Relaxed crystal structures

Fe3Ni4 (I4/mmm), relaxed in r2SCAN:
{"group": "I4/mmm", "cell": {"a": 2.491, "c": 24.991}, "sites": [["Fe", "2a", 0, 0, 0], ["Fe", "4e", 0, 0, 0.2888], ["Ni", "4e", 0, 0, 0.1398], ["Ni", "4e", 0, 0, 0.4292]]}
